Relaxed structures from a DFT study of a free-standing (0001) film of 6 cation layers cut from hexagonal (P-3m1) La2O3; indexed on a 3.9 × 3.9 × 6.1 Å cell, bare

They can include metastable forms, forms that only their symmetry keeps from distorting, and reference structures, such as a clean host or a free molecule. Many lattices were held, and may come from another functional. Learned potentials proposed many of the starting structures, and made any amorphous part.

A film (6 La and 9 O atoms), relaxed in r2SCAN+rVV10:
15
Lattice="3.9274 0 0 1.9637 3.4013 0 0 0 30.3" pbc="T T F"
O 1.966 1.137 6.975
La 3.93 2.271 7.58
O 0.003 0.003 9.086
La 1.966 1.136 10.565
O 3.93 2.27 11.223
O 1.966 1.136 13.004
La 3.93 2.269 13.661
O 0.003 0.002 15.149
La 1.966 1.135 16.638
O 3.93 2.269 17.295
O 1.966 1.135 19.076
La 3.93 2.268 19.734
O 0.003 0.001 21.214
La 1.966 1.134 22.72
O 3.93 2.268 23.325
